Relaxed structures: Tl2PbMo2O8

In Tl2PbMo2O8, every Tl atom was replaced by K, Ag or In. Each began in the structure of Tl2PbMo2O8, and the atoms and the lattice relaxed within its symmetry.

Tl2PbMo2O8 (R-3m), unstable to distortion according to a learned potential, relaxed in PBEsol (Quantum ESPRESSO):
{"group": "R-3m", "cell": {"a": 6.012, "c": 21.38}, "sites": [["Mo", "6c", 0, 0, 0.3949], ["O", "6c", 0, 0, 0.3133], ["O", "18h", 0.0083, 0.5042, 0.2457], ["Pb", "3a", 0, 0, 0], ["Tl", "6c", 0, 0, 0.1911]]}

K2PbMo2O8 (R-3m), relaxed in PBEsol (Quantum ESPRESSO):
{"group": "R-3m", "cell": {"a": 5.975, "c": 20.751}, "sites": [["K", "6c", 0, 0, 0.1915], ["Mo", "6c", 0, 0, 0.3978], ["O", "6c", 0, 0, 0.3138], ["O", "18h", 0.0068, 0.5034, 0.2418], ["Pb", "3a", 0, 0, 0]]}

Ag2PbMo2O8 (R-3m), unstable to distortion according to a learned potential, relaxed in PBEsol (Quantum ESPRESSO):
{"group": "R-3m", "cell": {"a": 6.008, "c": 18.54}, "sites": [["Ag", "6c", 0, 0, 0.1845], ["Mo", "6c", 0, 0, 0.3984], ["O", "6c", 0, 0, 0.3035], ["O", "18h", 0.0085, 0.5043, 0.2379], ["Pb", "3a", 0, 0, 0]]}

In2PbMo2O8 (R-3m), unstable to distortion according to a learned potential, relaxed in PBEsol (Quantum ESPRESSO):
{"group": "R-3m", "cell": {"a": 6.017, "c": 20.909}, "sites": [["In", "6c", 0, 0, 0.1864], ["Mo", "6c", 0, 0, 0.3947], ["O", "6c", 0, 0, 0.3112], ["O", "18h", 0.0087, 0.5044, 0.2449], ["Pb", "3a", 0, 0, 0]]}

K2PbMo2O8 (R-3m), held on the lattice of Tl2PbMo2O8, relaxed in r2SCAN (VASP):
{"group": "R-3m", "cell": {"a": 6.053, "c": 21.57}, "sites": [["K", "6c", 0, 0, 0.1931], ["Mo", "6c", 0, 0, 0.3967], ["O", "6c", 0, 0, 0.3156], ["O", "18h", 0.0104, 0.5052, 0.2436], ["Pb", "3a", 0, 0, 0]]}

K2PbMo2O8 (R-3m), held on the lattice of Tl2PbMo2O8, relaxed in PBEsol (Quantum ESPRESSO):
{"group": "R-3m", "cell": {"a": 6.011, "c": 21.381}, "sites": [["K", "6c", 0, 0, 0.1928], ["Mo", "6c", 0, 0, 0.3963], ["O", "6c", 0, 0, 0.3146], ["O", "18h", 0.0086, 0.5043, 0.2438], ["Pb", "3a", 0, 0, 0]]}
